Relaxed structures from a DFT study of gaseous InCl2(OEt); name: dichloro(ethoxo)indium

They can include metastable forms and fragments. An ion may have rearranged or come apart. Learned potentials proposed many of the starting structures.

The neutral form of InCl2(OEt) (2 C, 2 Cl, 5 H, 1 In and 1 O atoms, singlet), relaxed in ωB97X-D3(BJ):
11
pbc="F F F"
In -1.801 0.566 0.789
Cl -3.855 1.487 0.4
Cl -0.713 1.003 2.768
C 1.286 0.213 -0.587
C 0.376 -0.987 -0.387
O -0.998 -0.644 -0.519
H 1.13 0.956 0.205
H 1.088 0.682 -1.554
H 2.337 -0.084 -0.551
H 0.578 -1.744 -1.152
H 0.573 -1.448 0.589

The cation of InCl2(OEt) (2 C, 2 Cl, 5 H, 1 In and 1 O atoms, charge +1, doublet), relaxed in ωB97X-D3(BJ):
11
pbc="F F F"
In -1.831 0.851 0.661
Cl -2.244 2.299 -0.985
Cl -1.82 0.228 2.804
C 1.174 0.185 -0.028
C 0.368 -0.972 -0.569
O -0.984 -0.891 -0.382
H 1.052 0.267 1.058
H 0.885 1.121 -0.521
H 2.239 0.042 -0.218
H 0.503 -1.163 -1.657
H 0.657 -1.968 -0.163

The anion of InCl2(OEt) (2 C, 2 Cl, 5 H, 1 In and 1 O atoms, charge -1, doublet), relaxed in ωB97X-D3(BJ):
11
pbc="F F F"
In -2.144 0.152 0.897
Cl -2 2.591 0.969
Cl -0.798 -0.675 2.769
C 1.104 0.333 -0.458
C 0.183 -0.862 -0.689
O -1.163 -0.493 -0.785
H 0.883 0.805 0.504
H 0.957 1.08 -1.243
H 2.157 0.023 -0.452
H 0.471 -1.36 -1.631
H 0.35 -1.594 0.118
